Relaxed structures: amorphous W59B26N15

A learned potential made each cell by melting and quenching, and DFT then relaxed it at 0 K.

A cell of the glass, with its volume free (B25N15W58), relaxed in r2SCAN:
98
Lattice="10.6692 0 0 0 10.6692 0 0 0 10.6692" pbc="T T T"
N 5.804 3.3 0.011
B 8.946 9.669 0.04
W 3.501 5.71 0.267
B 4.703 7.654 0.402
W 6.226 5.349 0.493
B 1.53 0.146 0.602
N 10.15 6.501 0.561
W 8.417 7.546 0.647
W 7.837 2.676 0.656
W 0.423 8.86 0.696
W 0.782 4.97 0.773
W 9.948 0.683 1.292
W 4.208 2.997 1.408
W 7.188 10.544 1.407
N 2.057 6.345 1.545
W 1.779 2.123 1.695
N 4.554 4.919 1.913
W 3.098 7.986 1.93
W 3.814 0.083 1.958
N 7.205 6.383 1.963
W 9.923 3.234 2.237
W 6.083 8.113 2.166
B 5.677 1.324 2.452
N 1.15 4.007 2.542
W 7.322 4.223 2.736
N 0.112 9.739 2.688
W 8.865 9.278 2.953
N 5.926 2.693 3.19
N 9.12 4.695 3.358
W 1.443 5.868 3.41
N 4.455 7.562 3.412
W 7.785 1.566 3.489
W 8.541 6.713 3.492
B 2.396 0.957 3.59
B 4.142 9.087 3.607
W 0.016 0.868 3.851
N 10.53 6.73 3.895
W 4.405 4.238 4.031
W 1.794 9.422 3.991
W 6.139 10.136 4.019
N 6.323 5.164 4.25
W 1.566 3.095 4.341
B 7.481 8.415 4.55
B 3.391 1.995 4.68
W 5.801 6.932 4.911
W 3.109 7.09 4.92
W 9.54 3.599 5.07
B 9.131 1.494 5.189
B 1.848 0.738 5.32
W 5.505 2.162 5.274
B 2.449 4.936 5.27
W 3.945 10.57 5.293
W 8.551 10.103 5.636
N 8.883 5.365 5.852
W 0.29 6.528 5.921
B 6.561 0.368 6.047
B 1.77 8.433 5.979
W 6.856 4.617 6.228
W 8.338 7.239 6.35
W 0.135 1.289 6.597
B 4.448 7.319 6.723
W 4.05 5.116 6.796
W 7.935 2.085 6.899
W 3.141 2.255 6.967
W 1.109 3.828 6.99
W 6.048 8.925 6.969
W 10.593 8.975 7.011
B 5.991 6.516 7.064
N 4.281 9.941 7.179
B 5.374 3.126 7.274
W 2.323 10.28 7.587
B 7.395 10.641 7.576
B 9.229 0.188 7.699
W 9.31 4.579 7.71
W 2.322 7.299 7.805
B 0.801 5.727 7.9
W 5.345 0.866 7.976
B 1.378 1.63 8.338
W 8.44 8.911 8.568
W 7.393 6.472 8.747
N 3.482 5.561 8.818
B 2.067 3.105 8.897
W 6.815 3.685 8.898
W 4.81 7.102 8.925
B 8.767 2.888 9.104
B 1.15 8.577 9.147
W 4.22 3.615 9.229
B 0.479 4.676 9.155
W 10.328 6.965 9.184
W 0.148 10.614 9.319
W 8.148 0.821 9.557
W 2.901 1.217 9.913
W 0.075 2.576 10.016
W 6.235 9.002 10.121
W 2.97 9.179 10.211
W 9.05 4.818 10.396
W 5.499 1.189 10.609
B 2.41 3.488 10.615

A cell of the glass, with its volume free (B27N15W60), relaxed in r2SCAN:
102
Lattice="10.7623 0 0 0 10.7623 0 0 0 10.7623" pbc="T T T"
N 5.999 6.128 0.085
W 6.794 1.112 0.234
B 6.397 3.238 0.245
W 3.888 6.959 0.335
W 8.347 4.231 0.415
N 8.524 6.177 0.714
B 3.464 4.667 0.808
N 10.428 1.109 0.929
W 1.359 5.584 0.912
N 5.513 8.279 0.859
B 0.193 7.711 1.111
B 2.863 8.979 1.134
N 8.153 9.071 1.139
W 5.609 4.797 1.54
W 8.786 0.208 1.606
W 7.214 7.442 1.587
B 5.727 2.507 1.699
W 10.392 3.04 1.793
W 0.817 9.965 1.771
W 4.629 0.632 1.957
W 2.64 2.975 2.104
B 2.416 0.7 2.225
W 9.855 6.058 2.221
W 4.595 8.257 2.595
W 1.827 7.738 2.783
W 9.528 8.607 2.849
W 3.292 5.48 2.924
W 7.701 2.933 2.977
N 5.544 10.078 3.073
B 7.604 5.112 3.162
B 9.496 1.663 3.425
N 8.289 10.213 3.55
B 3.28 1.286 3.721
W 1.005 1.573 3.704
B 9.182 4.542 3.739
W 0.821 4.578 3.662
W 4.897 3.002 3.788
W 5.839 6.228 3.928
N 3.28 8.863 3.883
W 6.83 8.984 4.208
N 6.393 1.757 4.391
W 8.485 6.755 4.603
W 10.148 10.548 4.623
B 4.218 4.938 4.728
W 4.984 0.191 4.925
W 2.192 10.115 4.916
W 0.264 7.814 5.038
W 9.883 2.895 5.218
N 2.282 7.082 5.219
W 7.829 0.671 5.34
W 7.766 4.44 5.572
W 4.199 8.072 5.611
N 0.722 4.126 5.693
B 4.021 3.694 5.827
B 6.469 7.456 5.839
B 0.856 1.125 5.971
W 2.397 5.237 5.995
W 3.006 1.736 6.115
W 5.796 2.507 6.327
N 9.449 7.393 6.347
B 0.515 9.671 6.339
W 5.388 5.421 6.486
B 8.222 2.473 6.625
N 6.067 0.584 6.68
W 10.39 5.587 6.717
B 3.655 10.057 6.664
W 1.95 7.911 7.119
W 6.409 9.416 7.091
B 8.479 9.929 7.239
W 9.975 0.726 7.489
W 0.902 2.917 7.518
N 7.152 4.92 7.535
W 7.824 6.786 7.475
B 5.617 7.41 7.495
W 1.826 10.575 7.917
W 10.227 8.501 8.015
W 3.719 3.748 8.054
W 7.443 1.148 8.217
W 8.891 3.902 8.154
W 4.614 0.87 8.265
W 3.811 6.503 8.417
B 2.615 1.845 8.717
B 5.8 2.687 8.744
W 1.214 5.563 8.736
W 4.069 9.067 8.74
B 0.975 1.413 9.243
N 8.472 7.772 9.213
W 6.186 4.804 9.307
B 6.093 10.189 9.488
B 7.428 2.83 9.629
W 6.237 7.852 9.659
W 8.32 9.798 9.731
B 3.139 4.989 9.93
W 9.695 2.091 9.992
W 9.947 6.614 10.091
W 0.035 10.427 10.145
W 1.637 8.267 10.155
W 1.689 3.274 10.284
B 10.501 4.361 10.371
B 4.844 0.196 10.488
W 4.315 2.708 10.515
W 2.7 0.352 10.7

A cell of the glass, with its volume free (B25N15W58), relaxed in r2SCAN:
98
Lattice="10.6186 0 0 0 10.6186 0 0 0 10.6186" pbc="T T T"
B 8.945 7.941 0.009
W 9.392 1.122 0.3
N 2.116 4.375 0.418
B 5.489 8.393 0.388
N 0.926 1.052 0.615
B 9.541 9.501 0.606
W 6.837 1.991 0.674
W 0.572 7.822 0.712
W 4.744 10.527 0.942
W 7.12 6.752 0.998
W 8.745 3.817 1.416
W 0.424 5.122 1.651
N 4.181 3.454 1.756
W 5.859 4.588 1.827
W 3.494 8.162 1.759
W 3.258 5.298 1.88
N 6.549 0.53 2.051
N 1.675 8.7 2.208
W 0.421 2.276 2.332
W 0.347 10.186 2.293
W 3.248 1.856 2.411
N 7.762 5.272 2.441
W 8.947 8.22 2.394
N 10.462 6.784 2.513
W 6.269 8.955 2.481
B 5.081 6.703 2.692
W 8.484 0.419 2.841
B 1.612 4.125 3.09
B 3.972 10.01 3.051
N 1.569 0.839 3.369
B 3.368 6.776 3.622
B 10.415 3.938 3.688
W 5.579 0.745 3.847
B 9.243 2.514 3.788
W 6.998 6.551 3.843
W 7.473 3.863 4.008
B 2.704 5.254 4.074
W 2.134 8.666 4.212
B 4.178 2.469 4.271
W 0.666 5.954 4.336
N 8.661 7.54 4.405
W 4.808 8.38 4.496
B 5.797 2.887 4.748
W 4.819 4.987 4.674
W 10.193 8.865 4.666
W 2.961 0.528 4.932
W 0.095 1.099 4.894
W 2.014 3.241 4.958
W 7.46 9.189 5.027
W 7.82 1.477 5.411
N 8.017 5.026 5.533
W 9.714 3.712 5.848
W 3.077 6.745 5.944
B 9.175 10.387 5.857
W 9.346 6.564 6.12
B 3.422 9.218 6.118
B 0.854 7.424 6.237
B 3.173 4.436 6.337
W 5.455 10.379 6.409
W 4.386 2.503 6.505
W 6.815 3.879 6.839
W 5.736 7.435 6.796
N 7.74 7.95 6.798
W 1.142 9.744 6.771
N 6.275 1.711 7.036
W 1.193 5.045 7.12
W 1.574 2.046 7.228
W 9.696 0.987 7.714
W 3.253 0.135 7.835
B 7.603 1.803 7.753
B 1.986 7.301 7.793
W 7.69 9.739 7.801
B 9.561 4.892 7.895
W 4.524 5.154 7.871
N 6.538 5.658 7.87
B 10.531 3.102 8.074
B 2.907 3.717 8.051
N 9.074 6.333 8.155
B 3.781 7.24 8.184
N 10.224 9.654 8.186
W 10.556 7.707 8.457
B 3.463 2.215 8.613
W 7.454 7.254 8.941
W 5.152 9.066 8.86
W 5.632 1.358 9.036
B 0.176 4.533 9.001
W 8.634 3.188 9.197
B 7.857 0.976 9.331
W 6.546 4.651 9.736
W 2.722 8.557 9.682
W 1.834 5.894 9.789
W 0.648 10.166 9.835
W 9.381 5.711 10.181
W 2.826 0.973 10.321
W 0.877 2.987 10.322
W 4.106 3.526 10.332
W 4.599 6.495 10.344
W 7.381 9.644 10.581

A cell of the glass, with its volume free (B27N15W60), relaxed in r2SCAN:
102
Lattice="10.7601 0 0 0 10.7601 0 0 0 10.7601" pbc="T T T"
W 8.382 3.598 0.056
N 2.743 3.989 0.108
B 8.1 7.355 0.169
W 4.429 2.78 0.353
W 10.59 1.674 0.544
W 2.368 8.577 0.496
W 9.91 5.801 0.615
W 7.263 9.472 0.895
W 3.428 5.634 1.063
B 8.724 0.54 1.239
W 4.344 10.748 1.302
W 5.914 4.865 1.493
B 6.917 7.107 1.517
W 6.666 1.855 1.623
B 10.432 3.758 1.576
N 3.31 1.726 1.716
B 8.901 2.203 1.914
W 4.878 7.864 1.946
W 1.95 3.205 2.005
W 10.251 9.847 1.979
W 1.005 7.062 2.115
W 1.701 0.507 2.171
W 8.929 7.478 2.36
W 8.378 4.263 2.643
B 6.092 0.005 2.689
B 2.222 5.331 3.025
B 3.138 6.882 3.077
W 8.147 0.479 3.436
W 2.727 9.079 3.435
B 4.829 9.83 3.394
W 10.502 2.34 3.541
W 10.729 5.051 3.543
W 4.398 1.613 3.631
W 4.412 5.13 3.705
W 6.85 6.221 3.723
W 6.876 8.912 3.671
N 8.998 9.326 3.685
N 0.964 10.102 3.693
N 8.87 6.009 3.869
B 0.092 7.569 4.01
W 6.583 3.136 4.546
W 2.295 3.659 4.611
B 8.848 3.561 4.747
W 2 0.85 4.846
W 4.537 7.471 4.949
B 4.471 3.478 5.026
W 1.875 6.602 5.006
W 10.275 10.11 5.181
N 0.057 1.428 5.448
N 10.683 7.9 5.356
N 2.762 8.511 5.44
B 6.228 0.998 5.488
B 6.77 7.745 5.527
W 4.465 10.195 5.558
W 8.74 1.545 5.892
W 9.253 6.05 5.892
W 10.697 3.604 6.091
W 7.62 9.726 6.097
W 6.226 5.775 6.357
W 4.083 1.998 6.487
B 6.455 2.283 6.696
W 3.613 4.922 6.666
B 2.075 3.187 6.781
W 7.907 3.943 6.833
N 4.496 6.716 7.048
B 7.79 7.654 6.996
N 2.02 6.229 7.1
N 0.199 10.06 7.134
W 2.08 9.356 7.168
W 9.914 8.241 7.315
W 5.609 8.34 7.441
W 1.3 1.153 7.504
B 9.709 4.789 7.69
W 6.151 0.432 7.914
B 7.685 2.018 7.962
B 0.986 3.348 8.111
W 9.375 0.045 8.187
N 3.795 9.045 8.162
W 0.522 6.16 8.441
N 6.654 5.137 8.464
W 9.735 2.663 8.566
W 5.766 3.379 8.616
W 3.142 7.112 8.696
W 3.015 3.385 8.843
W 8.288 6.314 8.776
W 3.621 0.881 9.036
W 7.676 8.931 9.069
B 1.247 8.27 9.175
B 9.676 4.751 9.388
B 1.144 2.011 9.48
W 4.865 9.227 9.913
W 7.786 1.085 10.015
W 1.023 10.512 9.969
B 5.65 0.668 10.309
W 0.774 4.025 10.329
W 6.047 6.712 10.252
W 10.123 8.322 10.414
B 1.155 6.766 10.512
N 3.06 10.318 10.454
B 9.459 10.453 10.596
N 6.346 3.418 10.699
B 4.058 7.341 10.69

A cell of the glass, with its volume free (B25N15W58), relaxed in r2SCAN:
98
Lattice="10.6067 0 0 0 10.6067 0 0 0 10.6067" pbc="T T T"
N 9.894 10.393 0.312
W 2.89 8.385 0.395
B 0.73 3.844 0.534
N 1.53 1.215 0.613
W 10.104 1.93 0.587
B 8.267 6.588 0.622
W 3.406 0.52 0.707
B 5.124 6.907 0.735
B 0.15 5.381 0.873
B 3.409 6.13 0.864
W 5.957 3.384 0.963
W 5.928 0.788 1.137
W 8.648 4.28 1.158
W 3.004 3.761 1.272
B 8.736 8.139 1.285
W 8.28 10.421 1.418
B 7.912 2.151 1.465
W 0.31 8.924 1.63
W 5.33 8.944 2.113
N 6.89 4.811 2.161
B 3.737 7.384 2.219
W 1.778 6.377 2.274
W 4.812 5.404 2.38
W 7.098 6.873 2.433
W 9.777 6.515 2.53
N 0.017 1.723 2.553
W 0.288 3.765 2.694
B 4.329 0.315 2.935
W 1.939 1.282 2.852
W 4.626 2.529 3.095
W 2.646 9.259 3.111
W 7.322 3.328 3.512
B 2.438 3.486 3.486
W 8.66 9.021 3.529
W 9.013 1.441 3.638
W 6.477 0.43 3.984
N 5.711 6.308 4.053
B 4.668 9.596 4.306
W 0.781 7.91 4.372
W 3.697 6.74 4.553
W 6.421 8.128 4.666
N 5.684 3.633 4.79
W 1.205 5.3 4.793
N 7.87 4.825 4.869
W 8.996 6.431 5.022
W 3.819 0.913 5.136
W 0.894 10.517 5.09
W 3.81 4.021 5.243
N 7.567 1.837 5.259
W 1.309 2.634 5.292
B 9.838 9.082 5.272
N 10.136 1.61 5.605
W 9.3 3.587 5.68
B 8.37 8.429 5.76
W 6.054 5.516 5.89
W 8.675 0.137 6.048
W 3.069 8.897 6.098
B 1.729 7.084 6.201
B 4.983 7.519 6.491
W 5.611 9.996 6.469
B 2.304 0.564 6.591
W 6.101 2.612 6.57
W 3.037 2.681 7.309
W 0.25 5.752 7.284
W 3.196 5.824 7.284
W 10.157 8.371 7.277
B 8.69 5.087 7.398
N 7.457 5.955 7.433
B 1.434 9.82 7.412
B 4.808 1.211 7.461
W 7.149 7.97 7.503
B 4.884 4.248 7.636
N 7.364 10.126 7.57
B 8.294 3.383 7.74
B 10.506 10.565 7.721
W 10.103 2.097 7.892
B 1.432 1.019 7.98
B 1.552 4.214 8.15
W 1.885 7.871 8.491
W 3.388 10.529 8.526
W 4.633 8.073 8.578
N 8.757 8.209 8.844
W 6.916 4.596 8.927
W 8.802 10.374 9.032
W 6.09 0.149 9.074
W 4.796 2.528 9.379
W 9.856 4.37 9.411
W 7.78 2.223 9.698
W 1.871 2.6 9.667
W 4.433 5.185 9.737
W 0.951 10.44 9.808
W 1.791 5.522 9.923
N 5.702 6.796 9.872
W 10.055 7.129 9.976
N 8.291 5.619 10.122
N 0.923 8.461 10.305
W 6.861 8.435 10.504
B 4.832 9.544 10.481

A cell of the glass, with its volume free (B27N15W60), relaxed in r2SCAN:
102
Lattice="10.7762 0 0 0 10.7762 0 0 0 10.7762" pbc="T T T"
W 2.606 8.059 0.235
B 6.332 7.875 0.542
B 1.633 3.51 0.59
W 3.95 4.061 0.595
B 2.808 2.092 0.714
N 7.518 4.891 0.709
W 10.752 5.172 0.686
W 6.675 3.093 0.753
W 8.424 9.683 0.804
W 8.302 6.813 0.908
B 3.795 0.596 1.17
B 3.59 6.282 1.185
W 10.69 8.116 1.217
B 4.654 7.813 1.401
W 5.867 5.87 1.582
W 5.978 0.527 1.7
N 10.638 1.52 1.694
B 1.576 9.371 1.868
W 8.573 1.515 1.975
W 1.622 0.8 2.323
B 3.721 5.182 2.529
W 10.758 3.341 2.557
W 8.174 4.363 2.584
W 6.539 8.737 2.619
W 3.702 9.526 2.612
B 8.861 8.271 2.684
B 4.017 1.069 2.846
W 2.014 7.191 2.799
W 2.815 3.121 3.046
B 7.684 6.737 3.149
W 10.057 6.341 3.191
B 8.496 9.949 3.152
B 1.195 5.029 3.364
W 5.849 2.475 3.527
W 10.709 9.484 3.585
W 4.61 6.908 3.666
B 5.129 0.111 3.772
B 9.347 0.532 3.857
N 6.997 3.904 4.329
W 7.17 0.317 4.51
W 8.825 2.574 4.709
N 4.047 3.4 4.75
W 2.908 5.219 4.711
B 0.996 6.496 4.678
W 0.634 1.536 4.762
W 3.111 0.421 4.862
W 8.284 8.157 5.037
W 7.997 5.479 5.113
W 2.446 8.39 5.106
W 5.387 9.033 5.053
B 1.07 10.178 5.343
W 0.087 4.356 5.395
B 10.149 6.61 5.362
B 6.041 6.853 5.387
W 5.323 4.722 5.774
W 9.517 10.65 6.002
W 2.453 2.899 6.213
W 0.057 8.523 6.542
B 9.018 3.832 6.729
W 7.392 1.932 6.781
N 3.303 5.02 6.801
W 1.457 6.208 6.91
N 5.913 3.141 7.075
W 4.155 7.08 7.054
W 4.055 9.696 7.06
W 6.92 10.053 7.067
W 1.703 0.358 7.297
W 9.315 6.084 7.299
W 4.629 1.443 7.368
W 10.256 1.972 7.36
B 8.75 8.669 7.393
W 6.81 6.925 7.493
B 2.458 4.474 8.038
N 5.335 5.799 8.224
N 8.522 1.489 8.352
W 4.511 3.914 8.403
N 0.165 6.141 8.433
B 5.392 8.629 8.421
W 1.962 8.741 8.371
W 0.272 4.146 8.453
N 7.82 5.476 8.665
B 5.425 10.495 8.752
B 3.553 0.075 8.891
W 9.763 10.344 8.861
W 8.337 3.538 8.973
N 3.049 7.147 9.031
B 0.663 0.949 9.143
W 2.267 2.484 9.181
B 8.252 6.638 9.376
W 10.151 7.739 9.388
W 7.361 8.653 9.439
W 7.256 0.761 9.728
W 4.907 6.834 9.94
N 5.49 3.502 10.01
W 2.287 5.438 9.993
N 9.79 4.194 10.091
W 4.659 1.587 10.158
W 10.429 2.254 10.556
W 2.166 10.699 10.571
N 0.851 6.94 10.65
W 4.972 9.594 10.733
N 9.075 0.631 10.775
